Relaxed point defects in K2PbO2 (P-1)

Each is one defect in a periodic cell, named by the atoms that it adds and removes. Nearby atoms may have rearranged, and its site needn't be the most stable one. Unless it was free, the lattice is the bulk crystal's, which may come from another functional.

Pb in place of one O atom (K24O23Pb13, charge -1, atomic moments summing to 0.5 μB), loosely relaxed in r2SCAN:
60
Lattice="0.2894 -5.7534 -9.3194 0.2133 7.4398 -9.3254 10.9376 6.6023 -0.0162" pbc="T T T"
K 1.415 1.111 -17.007
O 5.168 5.399 -15.393
O 8.513 5.034 -15.25
K 3.974 3.113 -14.729
Pb 6.807 5.77 -14.021
K 10.513 6.232 -13.975
K 3.113 6.119 -13.823
Pb 0.934 3.134 -13.649
Pb 6.607 2.761 -13.117
O 10.342 11.006 -12.735
O 10.367 3.932 -12.618
O 2.594 3.799 -12.518
K 3.105 1.468 -11.018
K 6.613 8.073 -11.001
K 1.29 -1.912 -10.92
K 4.679 4.529 -10.877
K 8.508 4.647 -10.753
K 8.399 11.261 -10.826
K 0.998 4.75 -10.552
Pb 2.879 8.004 -10.59
Pb 10.223 7.962 -10.607
K 4.862 -1.805 -10.523
Pb 6.61 1.27 -10.369
O 1.423 -4.265 -9.466
O 8.688 8.891 -9.502
O 0.983 2.191 -9.429
O 4.557 8.784 -9.366
O 5.056 2.297 -9.329
O 6.35 5.971 -9.32
O 3.096 6.129 -9.346
O 10.497 6.127 -9.295
O 2.802 -0.516 -9.184
O 8.299 2.168 -9.217
O 10.016 12.63 -9.153
O 6.902 -0.567 -8.951
Pb 4.833 6.871 -8.151
Pb 1.233 0.393 -8.09
K 3.047 3.557 -8.045
K 10.359 3.582 -8.038
K 2.934 -2.757 -7.865
Pb 8.614 0.309 -7.899
K 6.647 10.107 -7.93
K 8.407 6.809 -7.759
K 10.258 10.297 -7.785
K 6.638 3.739 -7.74
K 4.83 0.27 -7.51
O 1.402 4.55 -6.112
O 8.702 4.556 -6.103
O 4.62 3.953 -5.879
O 0.976 -2.669 -5.831
Pb 3.054 5.258 -4.958
Pb 8.977 8.842 -4.961
Pb 10.306 5.233 -4.906
K 8.231 2.23 -4.747
K 1.262 2.264 -4.719
K 6.585 5.226 -4.58
Pb 4.563 2.327 -4.361
O 3.062 3.669 -3.393
O 6.206 2.951 -3.192
K 9.938 7.262 -1.644

Pb in place of one K atom (K23O24Pb13, charge +3), loosely relaxed in r2SCAN:
60
Lattice="0.2894 -5.7534 -9.3194 0.2133 7.4398 -9.3254 10.9376 6.6023 -0.0162" pbc="T T T"
K 1.367 1.022 -16.892
O 4.827 5.053 -15.754
O 8.383 4.758 -15.308
Pb 6.69 5.867 -14.532
K 4.86 2.862 -14.007
K 10.392 6.069 -14.011
Pb 1.261 3.102 -13.857
Pb 8.387 3.11 -13.763
K 3.199 6.098 -13.8
O 10.654 11.021 -12.99
O 6.755 4.458 -12.899
O 2.808 3.746 -12.58
O 10.022 3.787 -12.608
K 1.174 -1.957 -10.969
K 3.029 1.468 -11.034
K 6.608 8.072 -10.993
K 8.541 11.233 -11.022
K 4.81 4.615 -10.881
K 4.872 -1.785 -10.709
Pb 6.62 1.367 -10.611
K 1.091 4.693 -10.634
K 8.327 4.764 -10.645
Pb 10.306 7.896 -10.641
Pb 2.878 8.095 -10.397
O 8.764 8.877 -9.61
O 5.049 2.261 -9.507
O 1.059 2.016 -9.358
O 8.28 2.197 -9.411
O 6.884 -0.479 -9.315
O 10.486 6.071 -9.279
O 3.127 6.233 -9.263
O 10.046 12.654 -9.268
O 6.281 6.121 -9.149
O 4.371 9.035 -9.069
O 1.611 -4.05 -9.019
O 2.763 -1.041 -8.86
K 6.76 10.139 -8.28
Pb 8.562 0.339 -8.124
K 10.24 3.564 -8.084
Pb 1.127 0.266 -7.99
K 3.028 3.545 -8.036
Pb 4.771 6.884 -7.926
Pb 2.967 -2.872 -7.763
K 6.593 3.691 -7.767
K 10.249 10.284 -7.817
K 4.85 0.304 -7.716
K 8.406 6.899 -7.725
O 1.376 -2.676 -6.177
O 1.333 4.486 -6.068
O 8.754 4.611 -6.107
O 4.584 3.975 -5.881
Pb 10.435 5.257 -5.049
Pb 2.962 5.143 -4.869
K 8.37 2.266 -4.794
K 0.972 2.209 -4.75
K 6.571 5.224 -4.614
Pb 4.545 2.26 -4.463
O 2.947 3.439 -3.428
O 6.212 2.871 -3.286
K 10.017 7.272 -1.664

Pb in place of one K atom (K23O24Pb13, charge +1), loosely relaxed in r2SCAN:
60
Lattice="0.2894 -5.7534 -9.3194 0.2133 7.4398 -9.3254 10.9376 6.6023 -0.0162" pbc="T T T"
K 1.402 1.046 -16.952
O 5.293 5.41 -15.427
O 8.518 4.788 -15.223
Pb 6.944 6.033 -14.232
K 4.896 3.07 -14.143
Pb 1.151 3.146 -13.853
K 3.181 6.12 -13.92
K 10.458 6.098 -13.94
Pb 8.458 3.109 -13.755
O 10.518 10.964 -12.871
O 6.849 4.331 -12.799
O 2.765 3.772 -12.627
O 10.09 3.788 -12.562
K 3.008 1.479 -11.069
K 6.642 8.069 -11.004
K 8.489 11.204 -10.959
K 1.179 -1.953 -10.918
K 4.824 4.586 -10.943
K 4.831 -1.873 -10.62
Pb 6.591 1.337 -10.603
K 1.077 4.698 -10.641
K 8.358 4.735 -10.623
Pb 10.288 7.898 -10.567
Pb 2.862 8.008 -10.571
O 5.016 2.231 -9.499
O 8.752 8.88 -9.522
O 8.255 2.174 -9.409
O 4.537 8.828 -9.414
O 1.525 -4.131 -9.286
O 6.87 -0.501 -9.296
O 1.07 2.02 -9.339
O 3.124 6.168 -9.328
O 6.334 6.024 -9.214
O 10.464 6.074 -9.213
O 10.031 12.627 -9.237
O 2.7 -1.058 -8.833
Pb 8.543 0.325 -8.109
K 3.045 3.548 -8.052
K 10.219 3.564 -8.066
Pb 4.806 6.933 -8.092
K 6.674 10.173 -8.071
Pb 1.148 0.245 -7.954
K 6.572 3.682 -7.764
K 10.249 10.282 -7.771
Pb 2.847 -3.007 -7.73
K 4.836 0.21 -7.662
K 8.38 6.872 -7.684
O 1.354 4.511 -6.083
O 8.653 4.563 -6.091
O 1.012 -2.554 -6.017
O 4.581 3.977 -5.882
Pb 10.307 5.235 -4.952
Pb 2.985 5.195 -4.903
K 8.298 2.223 -4.771
K 0.982 2.226 -4.717
K 6.542 5.265 -4.594
Pb 4.526 2.288 -4.434
O 2.944 3.523 -3.425
O 6.186 2.926 -3.274
K 10.041 7.264 -1.643

Pb in place of one K atom (K23O24Pb13, charge +2, atomic moments summing to 0.8 μB), loosely relaxed in r2SCAN:
60
Lattice="0.2894 -5.7534 -9.3194 0.2133 7.4398 -9.3254 10.9376 6.6023 -0.0162" pbc="T T T"
K 1.397 1.043 -16.928
O 5.033 5.222 -15.654
O 8.432 4.761 -15.283
Pb 6.778 5.929 -14.447
K 4.857 2.941 -14.069
K 10.415 6.078 -13.989
Pb 1.19 3.148 -13.847
Pb 8.409 3.113 -13.754
K 3.177 6.119 -13.843
O 6.786 4.427 -12.868
O 10.569 11.009 -12.913
O 2.787 3.766 -12.604
O 10.044 3.788 -12.594
K 3.016 1.471 -11.054
K 6.615 8.066 -10.993
K 8.518 11.222 -10.997
K 1.186 -1.963 -10.941
K 4.815 4.605 -10.906
K 4.844 -1.829 -10.667
Pb 6.615 1.356 -10.611
K 1.086 4.693 -10.632
K 8.345 4.752 -10.632
Pb 10.301 7.896 -10.623
Pb 2.889 8.032 -10.495
O 8.762 8.876 -9.579
O 5.04 2.253 -9.516
O 1.061 2.024 -9.36
O 8.278 2.186 -9.413
O 6.878 -0.484 -9.313
O 10.485 6.076 -9.261
O 3.134 6.188 -9.287
O 4.487 8.911 -9.276
O 1.563 -4.112 -9.207
O 6.321 6.063 -9.185
O 10.039 12.635 -9.243
O 2.747 -1.032 -8.862
K 6.728 10.141 -8.224
Pb 8.553 0.335 -8.122
K 3.036 3.553 -8.051
K 10.265 3.569 -8.077
Pb 1.149 0.256 -7.98
Pb 4.803 6.912 -8.017
K 6.593 3.686 -7.768
K 10.257 10.278 -7.803
Pb 2.955 -2.925 -7.727
K 4.841 0.279 -7.708
K 8.407 6.878 -7.715
O 1.152 -2.567 -6.054
O 1.339 4.496 -6.077
O 8.707 4.579 -6.111
O 4.583 3.972 -5.888
Pb 10.367 5.253 -5.002
Pb 2.973 5.16 -4.89
K 8.338 2.25 -4.788
K 0.972 2.213 -4.74
K 6.558 5.24 -4.614
Pb 4.542 2.272 -4.456
O 2.946 3.469 -3.435
O 6.203 2.895 -3.284
K 10.05 7.266 -1.641
